Relaxed surfaces of SmCoAl (Pnma)

Miller indices refer to the conventional cell with roughly a = 6.9 Å, b = 4.0 Å, c = 8.1 Å. A slab's termination, or an adsorbate's site, needn't be the most stable one. Unless it was free, the lattice is the bulk crystal's, which may come from another functional.

A (101) slab (16 Al, 16 Co and 16 Sm atoms), relaxed in RPBE:
48
Lattice="8.213 0 0 -4.1065 10.6352 0 0 0 24.4585" pbc="T T F"
Sm 3.08 1.238 7.753
Sm 7.186 1.238 7.753
Co 1.027 3.364 8.005
Co 5.133 3.364 8.005
Sm 1.026 6.208 8.013
Sm 5.133 6.208 8.013
Al -1.026 8.712 8.655
Al 3.08 8.712 8.655
Al -1.027 4.035 9.149
Al 3.08 4.035 9.149
Co -3.08 10.222 9.075
Co 1.027 10.222 9.075
Al 1.026 2.075 10.024
Al 5.133 2.075 10.024
Co -1.026 6.59 9.959
Co 3.08 6.59 9.959
Al -3.08 8.096 10.561
Al 1.027 8.096 10.561
Sm -1.026 10.493 11.126
Sm 3.08 10.493 11.126
Co -1.027 2.855 11.442
Co 3.08 2.855 11.442
Sm 1.026 4.898 11.434
Sm 5.133 4.898 11.434
Sm -1.026 7.367 13.025
Sm 3.08 7.367 13.025
Co -3.08 9.411 13.017
Co 1.027 9.411 13.017
Sm 1.026 1.772 13.332
Sm 5.133 1.772 13.332
Al -1.027 4.169 13.898
Al 3.08 4.169 13.898
Al -1.027 10.19 14.434
Al 3.08 10.19 14.434
Co 1.026 5.676 14.5
Co 5.133 5.676 14.5
Al -3.08 8.23 15.309
Al 1.027 8.23 15.309
Co 3.079 2.043 15.384
Co 7.186 2.043 15.384
Al 1.026 3.553 15.804
Al 5.133 3.553 15.804
Sm -1.026 6.058 16.445
Sm 3.08 6.058 16.445
Co -1.027 8.901 16.454
Co 3.08 8.901 16.454
Sm 1.027 0.393 16.705
Sm 5.133 0.393 16.705

A (101) slab with N added as an adsorbate (16 Al, 16 Co, 1 N and 16 Sm atoms), relaxed in RPBE with the first 28 atoms held:
49
Lattice="8.213 0 0 4.1064 10.6352 0 0 0 24.4585" pbc="T T F"
Sm 3.08 1.238 6.503
Sm 7.186 1.238 6.503
Co 5.133 3.364 6.755
Co 9.24 3.364 6.755
Sm 5.133 6.208 6.763
Sm 9.239 6.208 6.763
Al 7.187 8.712 7.405
Al 11.293 8.712 7.405
Co 5.133 10.222 7.825
Co 9.24 10.222 7.825
Al 3.08 4.035 7.899
Al 7.186 4.035 7.899
Co 3.08 6.59 8.709
Co 7.187 6.59 8.709
Al 1.026 2.075 8.774
Al 5.133 2.075 8.774
Al 5.133 8.096 9.311
Al 9.24 8.096 9.311
Sm 7.187 10.493 9.876
Sm 11.293 10.493 9.876
Co 3.08 2.855 10.192
Co 7.186 2.855 10.192
Sm 5.133 4.898 10.184
Sm 9.239 4.898 10.184
Sm 3.08 7.367 11.775
Sm 7.187 7.367 11.775
Co 5.133 9.411 11.767
Co 9.24 9.411 11.767
Sm 1.027 1.803 12.071
Sm 5.134 1.831 12.111
Al 3.093 4.205 12.684
Al 7.172 4.204 12.685
Co 9.238 5.66 13.221
Al 7.196 10.21 13.156
Al 11.285 10.209 13.157
Co 5.133 5.655 13.279
Al 5.133 8.244 14.015
Al 9.24 8.215 14.047
Co 3.072 2.018 14.13
Co 7.194 2.017 14.129
Al 9.24 3.56 14.547
Al 5.134 3.466 14.676
Co 7.16 8.93 15.166
Co 11.318 8.93 15.167
N 5.134 5.156 15.43
Sm 3.109 6.088 15.389
Sm 7.158 6.089 15.391
Sm 5.133 0.309 15.475
Sm 1.028 0.397 15.452

A (101) slab with N added as an adsorbate (16 Al, 16 Co, 1 N and 16 Sm atoms), relaxed in RPBE with the first 28 atoms held:
49
Lattice="8.213 0 0 4.1064 10.6352 0 0 0 24.4585" pbc="T T F"
Sm 3.08 1.238 6.503
Sm 7.186 1.238 6.503
Co 5.133 3.364 6.755
Co 9.24 3.364 6.755
Sm 5.133 6.208 6.763
Sm 9.239 6.208 6.763
Al 7.187 8.712 7.405
Al 11.293 8.712 7.405
Co 5.133 10.222 7.825
Co 9.24 10.222 7.825
Al 3.08 4.035 7.899
Al 7.186 4.035 7.899
Co 3.08 6.59 8.709
Co 7.187 6.59 8.709
Al 1.026 2.075 8.774
Al 5.133 2.075 8.774
Al 5.133 8.096 9.311
Al 9.24 8.096 9.311
Sm 7.187 10.493 9.876
Sm 11.293 10.493 9.876
Co 3.08 2.855 10.192
Co 7.186 2.855 10.192
Sm 5.133 4.898 10.184
Sm 9.239 4.898 10.184
Sm 3.08 7.367 11.775
Sm 7.187 7.367 11.775
Co 5.133 9.411 11.767
Co 9.24 9.411 11.767
Sm 1.026 1.753 12.099
Sm 5.133 1.753 12.099
Al 7.186 4.148 12.633
Al 3.079 4.168 12.615
Co 5.127 5.646 13.222
Co 9.244 5.645 13.222
Al 7.186 10.173 13.185
Al 11.292 10.201 13.23
Al 5.128 8.215 14.047
Al 9.245 8.215 14.047
Co 3.079 2.114 14.088
Co 7.186 2.083 14.115
Al 5.125 3.538 14.539
Al 9.247 3.538 14.539
Sm 3.079 6.031 15.162
Sm 7.186 5.988 15.201
Co 7.186 8.785 15.175
Co 11.293 8.908 15.192
Sm 1.144 0.4 15.645
Sm 5.016 0.401 15.644
N 7.187 10.055 16.353

A (101) slab with N added as an adsorbate (16 Al, 16 Co, 1 N and 16 Sm atoms), relaxed in RPBE with the first 28 atoms held:
49
Lattice="8.213 0 0 4.1064 10.6352 0 0 0 24.4585" pbc="T T F"
Sm 3.08 1.238 6.503
Sm 7.186 1.238 6.503
Co 5.133 3.364 6.755
Co 9.24 3.364 6.755
Sm 5.133 6.208 6.763
Sm 9.239 6.208 6.763
Al 7.187 8.712 7.405
Al 11.293 8.712 7.405
Co 5.133 10.222 7.825
Co 9.24 10.222 7.825
Al 3.08 4.035 7.899
Al 7.186 4.035 7.899
Co 3.08 6.59 8.709
Co 7.187 6.59 8.709
Al 1.026 2.075 8.774
Al 5.133 2.075 8.774
Al 5.133 8.096 9.311
Al 9.24 8.096 9.311
Sm 7.187 10.493 9.876
Sm 11.293 10.493 9.876
Co 3.08 2.855 10.192
Co 7.186 2.855 10.192
Sm 5.133 4.898 10.184
Sm 9.239 4.898 10.184
Sm 3.08 7.367 11.775
Sm 7.187 7.367 11.775
Co 5.133 9.411 11.767
Co 9.24 9.411 11.767
Sm 1.026 1.739 12.09
Sm 5.133 1.743 12.097
Al 3.081 4.167 12.624
Al 7.185 4.167 12.623
Co 5.133 5.72 13.226
Co 9.24 5.658 13.232
Al 7.181 10.177 13.252
Al 11.297 10.177 13.252
Al 9.24 8.155 13.875
Co 3.063 2.045 14.139
Co 7.203 2.044 14.138
Al 5.133 8.259 14.184
Al 5.133 3.622 14.484
Al 9.239 3.561 14.55
Sm 3.093 6.033 15.173
Sm 7.173 6.034 15.173
Co 7.466 8.86 15.298
Co 11.014 8.86 15.298
Sm 1.027 0.404 15.472
Sm 5.133 0.687 15.57
N 9.24 8.933 15.727

A (101) slab (16 Al, 16 Co and 16 Sm atoms), relaxed in RPBE with the first 28 atoms held:
48
Lattice="8.213 0 0 4.1064 10.6352 0 0 0 24.4585" pbc="T T F"
Sm 3.08 1.238 6.503
Sm 7.186 1.238 6.503
Co 5.133 3.364 6.755
Co 9.24 3.364 6.755
Sm 5.133 6.208 6.763
Sm 9.239 6.208 6.763
Al 7.187 8.712 7.405
Al 11.293 8.712 7.405
Co 5.133 10.222 7.825
Co 9.24 10.222 7.825
Al 3.08 4.035 7.899
Al 7.186 4.035 7.899
Co 3.08 6.59 8.709
Co 7.187 6.59 8.709
Al 1.026 2.075 8.774
Al 5.133 2.075 8.774
Al 5.133 8.096 9.311
Al 9.24 8.096 9.311
Sm 7.187 10.493 9.876
Sm 11.293 10.493 9.876
Co 3.08 2.855 10.192
Co 7.186 2.855 10.192
Sm 5.133 4.898 10.184
Sm 9.239 4.898 10.184
Sm 3.08 7.367 11.775
Sm 7.187 7.367 11.775
Co 5.133 9.411 11.767
Co 9.24 9.411 11.767
Sm 1.026 1.772 12.085
Sm 5.133 1.772 12.085
Al 3.079 4.17 12.649
Al 7.185 4.17 12.649
Al 7.186 10.191 13.186
Al 11.292 10.191 13.186
Co 5.132 5.677 13.25
Co 9.239 5.678 13.25
Co 3.08 2.043 14.136
Co 7.186 2.043 14.136
Al 5.133 8.23 14.059
Al 9.239 8.229 14.059
Al 5.133 3.553 14.557
Al 9.24 3.553 14.557
Sm 3.079 6.055 15.196
Sm 7.185 6.055 15.196
Co 7.187 8.901 15.205
Co 11.293 8.901 15.205
Sm 1.025 0.392 15.456
Sm 5.132 0.391 15.456
